Relaxed structures from a DFT study of SiCl4 adsorbed on bare GaP(110)

They can include metastable forms and reference structures, such as a clean host or a free molecule. Learned potentials proposed many of the starting structures, and made any amorphous part.

A slab (Cl4Ga30P30Si), relaxed in r2SCAN+rVV10 with the first 24 atoms held:
65
Lattice="11.5331 0 0 0 10.8735 0 0 0 29" pbc="T T F"
P 1.923 1.507 5
P 5.767 1.509 5
P 9.61 1.507 5
P 1.922 6.945 5.001
P 5.767 6.945 5
P 9.611 6.945 5.001
Ga 0 0.376 5.609
Ga 3.845 0.375 5.609
Ga 7.688 0.375 5.609
Ga 0 5.812 5.609
Ga 3.845 5.813 5.609
Ga 7.689 5.813 5.609
Ga 1.923 2.694 7.054
Ga 5.767 2.695 7.055
Ga 9.611 2.694 7.054
P 0 4.058 7.123
P 3.844 4.06 7.124
P 7.689 4.06 7.124
Ga 1.922 8.131 7.055
Ga 5.767 8.131 7.055
Ga 9.611 8.131 7.055
P 0 9.496 7.125
P 3.844 9.496 7.125
P 7.689 9.496 7.125
P 1.922 1.375 9.045
P 5.767 1.376 9.038
P 9.612 1.375 9.045
Ga 0 5.441 9.045
Ga 3.841 5.446 9.041
Ga 7.692 5.446 9.041
P 1.921 6.825 9.048
P 5.767 6.822 9.05
P 9.613 6.825 9.048
Ga 0 10.871 9.049
Ga 3.845 10.87 9.053
Ga 7.689 10.87 9.053
P 3.837 4.052 10.947
P 7.698 4.052 10.947
Ga 1.919 2.686 11.033
Ga 5.767 2.705 11.01
Ga 9.615 2.686 11.033
P 0.001 4.055 10.962
Ga 1.927 8.137 11.042
Ga 5.767 8.13 11.048
Ga 9.607 8.137 11.042
P 0.001 9.498 10.979
P 3.85 9.503 10.985
P 7.685 9.503 10.985
Ga 0.001 0.379 12.497
Ga 3.856 0.373 12.526
Ga 7.679 0.373 12.526
Ga 0.001 5.804 12.48
Ga 3.837 5.788 12.471
Ga 7.697 5.788 12.471
P 1.922 1.516 13.098
P 9.613 1.516 13.098
P 5.768 1.559 13.064
P 1.925 6.932 13.091
P 5.767 6.897 13.081
P 9.61 6.932 13.091
Cl 4.087 9.56 15.036
Cl 7.458 9.559 15.032
Si 5.774 9.853 16.143
Cl 5.775 0.847 16.891
Cl 5.776 8.492 17.63

A slab (Cl4Ga30P30Si), relaxed in r2SCAN+rVV10 with the first 24 atoms held:
65
Lattice="11.5331 0 0 0 10.8735 0 0 0 29" pbc="T T F"
P 1.923 1.507 5
P 5.767 1.509 5
P 9.61 1.507 5
P 1.922 6.945 5.001
P 5.767 6.945 5
P 9.611 6.945 5.001
Ga 0 0.376 5.609
Ga 3.845 0.375 5.609
Ga 7.688 0.375 5.609
Ga 0 5.812 5.609
Ga 3.845 5.813 5.609
Ga 7.689 5.813 5.609
Ga 1.923 2.694 7.054
Ga 5.767 2.695 7.055
Ga 9.611 2.694 7.054
P 0 4.058 7.123
P 3.844 4.06 7.124
P 7.689 4.06 7.124
Ga 1.922 8.131 7.055
Ga 5.767 8.131 7.055
Ga 9.611 8.131 7.055
P 0 9.496 7.125
P 3.844 9.496 7.125
P 7.689 9.496 7.125
P 1.922 1.375 9.045
P 5.767 1.376 9.038
P 9.612 1.375 9.045
Ga 0 5.441 9.045
Ga 3.841 5.446 9.041
Ga 7.692 5.446 9.041
P 1.921 6.825 9.048
P 5.767 6.822 9.049
P 9.613 6.825 9.048
Ga 0 10.871 9.049
Ga 3.845 10.87 9.053
Ga 7.688 10.87 9.053
P 3.836 4.051 10.947
P 7.697 4.051 10.947
Ga 1.918 2.686 11.033
Ga 5.767 2.705 11.01
Ga 9.615 2.686 11.033
P 0 4.055 10.962
Ga 1.927 8.137 11.042
Ga 5.767 8.13 11.047
Ga 9.607 8.137 11.042
P 0 9.498 10.979
P 3.849 9.503 10.985
P 7.684 9.502 10.985
Ga 0 0.379 12.497
Ga 3.856 0.373 12.526
Ga 7.678 0.373 12.526
Ga 0 5.804 12.48
Ga 3.837 5.788 12.471
Ga 7.697 5.788 12.471
P 1.921 1.516 13.098
P 9.613 1.516 13.098
P 5.767 1.559 13.064
P 1.924 6.932 13.091
P 5.767 6.897 13.08
P 9.61 6.932 13.091
Cl 4.082 9.558 15.031
Cl 7.453 9.558 15.033
Si 5.767 9.85 16.142
Cl 5.767 0.843 16.893
Cl 5.766 8.486 17.626

A slab (Cl4Ga30P30Si), relaxed in r2SCAN+rVV10 with the first 24 atoms held:
65
Lattice="11.5331 0 0 0 10.8735 0 0 0 29" pbc="T T F"
P 1.923 1.507 5
P 5.767 1.509 5
P 9.61 1.507 5
P 1.922 6.945 5.001
P 5.767 6.945 5
P 9.611 6.945 5.001
Ga 0 0.376 5.609
Ga 3.845 0.375 5.609
Ga 7.688 0.375 5.609
Ga 0 5.812 5.609
Ga 3.845 5.813 5.609
Ga 7.689 5.813 5.609
Ga 1.923 2.694 7.054
Ga 5.767 2.695 7.055
Ga 9.611 2.694 7.054
P 0 4.058 7.123
P 3.844 4.06 7.124
P 7.689 4.06 7.124
Ga 1.922 8.131 7.055
Ga 5.767 8.131 7.055
Ga 9.611 8.131 7.055
P 0 9.496 7.125
P 3.844 9.496 7.125
P 7.689 9.496 7.125
Ga 0 0.005 9.046
Ga 3.841 0.009 9.041
Ga 7.692 0.009 9.041
P 1.921 1.388 9.048
P 5.767 1.385 9.049
P 9.612 1.388 9.048
Ga 0 5.433 9.047
P 1.921 6.811 9.045
P 5.767 6.813 9.039
P 9.612 6.811 9.045
Ga 3.845 5.433 9.053
Ga 7.688 5.433 9.053
P 3.836 9.488 10.947
P 7.697 9.488 10.947
Ga 1.926 2.701 11.042
Ga 5.766 2.693 11.047
Ga 9.607 2.701 11.042
P 0 4.061 10.978
P 3.849 4.066 10.985
P 7.684 4.066 10.985
Ga 1.918 8.123 11.033
Ga 5.766 8.142 11.01
Ga 9.615 8.122 11.033
P 0 9.492 10.963
Ga 0 0.367 12.481
Ga 3.836 0.351 12.471
Ga 7.697 0.351 12.471
Ga 0 5.815 12.496
Ga 3.855 5.809 12.526
Ga 7.678 5.81 12.526
P 1.924 1.495 13.091
P 5.766 1.46 13.08
P 9.609 1.496 13.091
P 1.921 6.952 13.097
P 5.766 6.996 13.064
P 9.612 6.952 13.098
Cl 4.076 4.119 15.026
Cl 7.447 4.122 15.033
Si 5.759 4.41 16.139
Cl 5.754 6.275 16.893
Cl 5.755 3.042 17.621

A slab (Cl4Ga30P30Si), relaxed in r2SCAN+rVV10 with the first 24 atoms held:
65
Lattice="11.5331 0 0 0 10.8735 0 0 0 29" pbc="T T F"
P 1.923 1.507 5
P 5.767 1.509 5
P 9.61 1.507 5
P 1.922 6.945 5.001
P 5.767 6.945 5
P 9.611 6.945 5.001
Ga 0 0.376 5.609
Ga 3.845 0.375 5.609
Ga 7.688 0.375 5.609
Ga 0 5.812 5.609
Ga 3.845 5.813 5.609
Ga 7.689 5.813 5.609
Ga 1.923 2.694 7.054
Ga 5.767 2.695 7.055
Ga 9.611 2.694 7.054
P 0 4.058 7.123
P 3.844 4.06 7.124
P 7.689 4.06 7.124
Ga 1.922 8.131 7.055
Ga 5.767 8.131 7.055
Ga 9.611 8.131 7.055
P 0 9.496 7.125
P 3.844 9.496 7.125
P 7.689 9.496 7.125
Ga 3.856 -0.001 9.045
P 1.916 1.356 9.03
P 5.774 1.37 9.045
P 9.608 1.377 9.04
Ga 7.69 5.436 9.049
Ga 3.847 5.457 9.034
Ga 11.529 5.45 9.041
P 5.772 6.822 9.043
P 9.608 6.822 9.049
P 1.92 6.832 9.054
Ga 7.697 10.86 9.057
Ga 11.512 10.859 9.07
Ga 1.914 2.785 10.901
P 3.861 4.071 10.938
Ga 5.771 2.693 11.02
Ga 9.613 2.66 11.04
P 7.695 4.044 10.96
P 11.507 4.076 10.962
P 3.842 9.474 10.959
P 7.698 9.476 10.98
P 11.524 9.53 10.998
Ga 1.881 8.131 11.067
Ga 5.776 8.107 11.051
Ga 9.634 8.114 11.06
Ga 4.02 0.305 12.486
Ga 7.727 0.352 12.495
Ga 0.009 5.787 12.547
Ga 3.823 5.766 12.529
Ga 7.69 5.788 12.487
P 1.918 1.338 12.815
Ga 11.341 0.044 12.897
P 5.826 1.521 13.113
P 9.579 1.546 13.105
P 5.762 6.913 13.094
P 9.6 6.918 13.111
P 1.928 6.952 13.097
Si 2.044 2.607 14.63
Cl 3.652 3.913 14.684
Cl 0.021 9.744 14.722
Cl 0.364 3.78 14.814
Cl 2.211 1.475 16.294
